Relaxed point defects in Ho2AlNi2 (Immm)

Each is one defect in a periodic cell, named by the atoms that it adds and removes. Nearby atoms may have rearranged, and its site needn't be the most stable one. Unless it was free, the lattice is the bulk crystal's, which may come from another functional.

One interstitial H atom (Al2HHo4Ni4), relaxed in r2SCAN with the lattice free:
11
Lattice="-0.059 5.3866 0.0007 4.1312 8.0343 2.0249 4.1574 8.0334 -6.1231" pbc="T T T"
Ni 4.164 9.469 -4.069
Ni 4.138 11.982 -4.083
Ho 6.625 13.403 -4.131
Al 8.234 16.087 -4.09
H 1.503 7.189 -2.053
Ho 2.571 5.36 -2.001
Al 4.161 13.418 -2.05
Ho 5.784 16.106 -2.017
Ho 1.594 8.093 -0.054
Ni 4.116 9.467 -0.019
Ni 4.061 12.109 -0.001
